Relaxed point defects in Ca6Zn2As2Se5 (R-3m)

Each is one defect in a periodic cell, named by the atoms that it adds and removes. Nearby atoms may have rearranged, and its site needn't be the most stable one. Unless it was free, the lattice is the bulk crystal's, which may come from another functional.

One Se vacancy (As14Ca42Se34Zn14), relaxed in r2SCAN+rVV10:
104
Lattice="8.3176 7.2033 0 -18.7146 -3.6016 0 -4.1588 -2.4011 24.0356" pbc="T T T"
Ca -16.636 -2.401 1.705
Ca -12.477 -2.401 1.705
Ca -10.397 1.201 1.705
Ca -6.239 1.2 1.705
Ca -2.08 1.201 1.704
Ca 0 4.803 1.705
Ca 4.159 4.802 1.705
Se -14.556 -1.2 3.417
Se -10.398 -1.2 3.417
Se -6.239 -1.2 3.417
Se -8.318 2.401 3.417
Se -4.159 2.401 3.417
Se -0.001 2.401 3.417
Se 6.238 6.003 3.417
Ca -18.715 -3.601 5.131
Ca -12.477 0 5.131
Ca -8.318 0 5.131
Ca -4.16 0 5.13
Ca -6.239 3.602 5.131
Ca -2.08 3.602 5.131
Ca 2.079 3.602 5.131
Se -16.636 -2.401 6.843
Se -12.477 -2.401 6.843
Se -10.398 1.201 6.843
Se -6.239 1.2 6.842
Se -2.08 1.201 6.843
Se -0.001 4.802 6.842
Se 4.158 4.803 6.842
Ca -14.557 -1.2 8.552
Ca -10.397 -1.201 8.552
Ca -6.239 -1.201 8.553
Ca -8.319 2.401 8.552
Ca -4.16 2.401 8.552
Ca 0 2.401 8.552
Ca 6.237 6.003 8.552
As -12.478 0.001 10.35
As -2.08 3.601 10.35
As -18.716 -3.602 10.352
As -8.319 -0.002 10.352
As -4.162 0.001 10.352
As -6.241 3.601 10.35
As 2.079 3.603 10.353
Zn -16.637 -2.4 11.113
Zn -12.479 -2.402 11.112
Zn -10.398 1.199 11.113
Zn -6.243 1.201 11.119
Zn -2.084 1.2 11.113
Zn -0.002 4.799 11.119
Zn 4.158 4.803 11.119
Zn -18.712 -3.601 12.93
Zn -14.556 -3.602 12.93
Zn -12.473 0.003 12.93
Zn -8.316 -0.006 12.933
Zn -4.161 0.004 12.933
Zn -2.075 3.6 12.929
Zn 2.088 3.604 12.933
As -16.635 -2.401 13.697
As -12.474 -2.402 13.69
As -8.314 -2.411 13.7
As -10.394 1.201 13.696
As -6.246 1.204 13.7
As -2.078 1.199 13.696
As 4.169 4.808 13.7
Ca -20.767 -4.788 15.501
Ca -14.554 -1.198 15.484
Ca -10.394 -1.202 15.484
Ca -6.237 -1.201 15.486
Ca -8.342 2.416 15.501
Ca -4.16 2.4 15.484
Ca 0 2.372 15.501
Se -14.564 -3.6 17.189
Se -12.471 0.008 17.189
Se -8.319 0.008 17.19
Se -4.149 -0.003 17.19
Se -2.076 3.594 17.189
Se 2.074 3.594 17.19
Ca -16.657 -2.413 18.879
Ca -12.476 -2.401 18.897
Ca -8.319 -2.399 18.898
Ca -10.395 1.226 18.879
Ca -6.234 1.201 18.898
Ca -2.057 1.187 18.879
Ca 4.158 4.799 18.898
Se -20.789 -4.8 20.599
Se -14.566 -1.208 20.598
Se -10.398 -1.188 20.598
Se -6.238 -1.201 20.607
Se -8.321 2.404 20.599
Se -4.147 2.396 20.598
Se 0 2.396 20.599
Ca -18.714 -3.602 22.318
Ca -14.553 -3.603 22.313
Ca -12.478 -0.001 22.313
Ca -8.319 0.001 22.316
Ca -4.157 0.001 22.316
Ca -2.079 3.604 22.313
Ca 2.08 3.6 22.316
Se -16.634 -2.402 24.028
Se -12.476 -2.401 24.026
Se -8.318 -2.401 24.027
Se -10.399 1.2 24.028
Se -6.238 1.201 24.026
Se -2.079 1.202 24.028
Se 4.159 4.802 24.027
